Relaxed crystal structures

Li3PaSe4 (P2/c), relaxed in r2SCAN:
{"group": "P2/c", "cell": {"a": 6.826, "b": 7.972, "c": 6.962, "beta": 110.05}, "sites": [["Li", "2e", 0, 0.1033, 0.25], ["Li", "2e", 0, 0.6419, 0.25], ["Li", "2f", 0.5, 0.8838, 0.25], ["Pa", "2f", 0.5, 0.3546, 0.25], ["Se", "4g", 0.2456, 0.1249, 0.0073], ["Se", "4g", 0.2583, 0.3855, 0.4997]]}

PaSbO5 (Pmma), relaxed in r2SCAN:
{"group": "Pmma", "cell": {"a": 7.578, "b": 4.022, "c": 6.526}, "sites": [["Pa", "2e", 0.25, 0, 0.4582], ["Sb", "2a", 0, 0, 0], ["O", "2e", 0.25, 0, 0.0922], ["O", "4i", 0.9619, 0, 0.3022], ["O", "2f", 0.25, 0.5, 0.4622], ["O", "2b", 0, 0.5, 0]]}

Pb2Pa2O7 (P1), relaxed in r2SCAN:
{"group": "P1", "cell": {"a": 8.164, "b": 8.202, "c": 8.138, "alpha": 59.9, "beta": 59.89, "gamma": 59.69}, "sites": [["Pa", "1a", 0, 0, 0], ["Pa", "1a", 0.5005, 0.0013, 0.0019], ["Pa", "1a", 0.0015, 0.4989, 0.0016], ["Pa", "1a", -0.0004, 0.001, 0.5003], ["Pb", "1a", 0.4934, 0.543, 0.4593], ["Pb", "1a", -0.006, 0.5079, 0.5357], ["Pb", "1a", 0.5277, -0.0085, 0.5299], ["Pb", "1a", 0.4715, 0.5122, 0.0084], ["O", "1a", 0.9324, 0.3121, 0.3138], ["O", "1a", 0.32, 0.9186, 0.3218], ["O", "1a", 0.3139, 0.3121, 0.9434], ["O", "1a", 0.3207, 0.9337, 0.9286], ["O", "1a", 0.9438, 0.3178, 0.9222], ["O", "1a", 0.9246, 0.9379, 0.32], ["O", "1a", 0.0652, 0.6787, 0.6789], ["O", "1a", 0.6781, 0.0616, 0.6801], ["O", "1a", 0.6837, 0.6838, 0.0834], ["O", "1a", 0.6865, 0.0653, 0.0631], ["O", "1a", 0.081, 0.6823, 0.0552], ["O", "1a", 0.0607, 0.0626, 0.6878], ["O", "1a", 0.3623, 0.479, 0.3404], ["O", "1a", 0.6595, 0.6773, 0.6616]]}
